Relaxed structures: P63mc PbI2(0001) [4H polytype] on P63mc CdS(10-10)

3 cells of PbI2(0001) on 2 of CdS(10-10), with [01-10] along [1-21-3]; the film is strained by +4.9% and −1.4% in the plane and −1.9% along its normal. The learned potential PET-MAD placed the film on the substrate, for up to three pairs of terminations. DFT then relaxed up to 6 Å on each side of the interface, with the rest of the substrate held and the rest of the film rigid, and the same atoms of each slab alone.

The interface (24 Cd, 24 I, 12 Pb and 24 S atoms), relaxed in r2SCAN+rVV10:
84
Lattice="4.1492 6.7608 0 -4.1492 6.7608 0 0 0 60.48" pbc="T T F"
S -2.075 4.019 6.893
S 2.075 4.019 6.893
Cd -2.071 6.305 7.644
Cd 2.078 6.305 7.644
Cd 0 3.365 8.133
Cd 0 10.125 8.133
S 0.002 0.775 8.281
S 0.002 7.536 8.281
S 0 4.176 10.598
S 0 10.937 10.598
Cd 0 6.713 10.701
Cd 0 13.474 10.701
Cd -2.075 3.383 11.825
Cd 2.075 3.383 11.825
S -2.075 7.603 11.825
S 2.075 7.603 11.825
S -2.075 4.223 14.22
S 2.075 4.223 14.22
Cd -2.075 6.763 14.22
Cd 2.075 6.763 14.22
S 0 0.842 15.418
Cd 0 3.383 15.418
S 0 7.603 15.418
Cd 0 10.144 15.418
Cd 0 0.003 17.814
S 0 4.223 17.814
Cd 0 6.764 17.814
S 0 10.984 17.814
Cd -2.075 3.383 19.011
Cd 2.075 3.383 19.011
S -2.075 7.603 19.011
S 2.075 7.603 19.011
S -2.075 4.223 21.407
S 2.075 4.223 21.407
Cd -2.075 6.763 21.407
Cd 2.075 6.763 21.407
Cd 0 3.336 22.531
S 0 0.801 22.62
S -0.001 7.575 22.618
Cd 0 10.115 22.558
S -0.003 4.167 24.945
S 0.01 10.904 24.998
Cd -0.005 6.762 25.06
Cd 0.001 13.492 25.056
Cd -2.09 9.729 25.653
Cd 2.097 9.712 25.672
S -2.082 7.404 26.301
S 2.079 7.381 26.302
I -0.075 3.995 29.038
I -0.014 8.626 29.159
I 0.003 12.948 29.167
Pb 1.424 6.276 30.885
Pb -2.733 8.516 30.91
Pb 1.414 10.782 31.034
I -1.257 6.339 32.775
I 2.873 8.445 32.773
I -1.345 10.79 32.767
I 0.21 4.018 36.062
I 0.21 8.525 36.062
I 0.21 13.032 36.062
Pb -1.231 6.273 37.896
Pb 2.918 8.527 37.896
Pb -1.231 10.78 37.896
I 1.494 6.273 39.731
I -2.655 8.527 39.731
I 1.494 10.78 39.731
I 0.076 4.016 42.987
I 0.076 8.523 42.987
I 0.076 13.031 42.987
Pb 1.515 6.273 44.821
Pb -2.634 8.526 44.821
Pb 1.515 10.78 44.821
I -1.207 6.272 46.658
I 2.942 8.525 46.658
I -1.207 10.779 46.658
I 0.311 4.018 49.918
I -3.838 6.272 49.918
I 0.311 8.526 49.918
Pb -1.134 6.273 51.748
Pb 3.016 8.526 51.748
Pb -1.134 10.78 51.748
I 1.573 6.272 53.588
I -2.577 8.526 53.588
I 1.572 10.779 53.588

The strained slab of P63mc PbI2(0001) [4H polytype] alone (24 I and 12 Pb atoms), relaxed in r2SCAN+rVV10:
36
Lattice="4.1492 6.7608 0 -4.1492 6.7608 0 0 0 38.4" pbc="T T F"
I -0.039 4.017 6.957
I -0.036 8.523 6.96
I -0.037 13.031 6.962
Pb 1.403 6.271 8.799
Pb -2.744 8.528 8.798
Pb 1.405 10.779 8.8
I -1.3 6.272 10.628
I 2.849 8.527 10.631
I -1.301 10.781 10.63
I 0.21 4.018 13.917
I 0.21 8.525 13.917
I 0.21 13.032 13.917
Pb -1.231 6.273 15.751
Pb 2.918 8.527 15.751
Pb -1.231 10.78 15.751
I 1.494 6.273 17.587
I -2.655 8.527 17.587
I 1.494 10.78 17.587
I 0.076 4.016 20.842
I 0.076 8.523 20.842
I 0.076 13.031 20.842
Pb 1.515 6.273 22.677
Pb -2.634 8.526 22.677
Pb 1.515 10.78 22.677
I -1.207 6.272 24.513
I 2.942 8.525 24.513
I -1.207 10.779 24.513
I 0.311 4.018 27.773
I -3.838 6.272 27.773
I 0.311 8.526 27.773
Pb -1.134 6.273 29.603
Pb 3.016 8.526 29.603
Pb -1.134 10.78 29.603
I 1.573 6.272 31.443
I -2.577 8.526 31.443
I 1.572 10.779 31.443
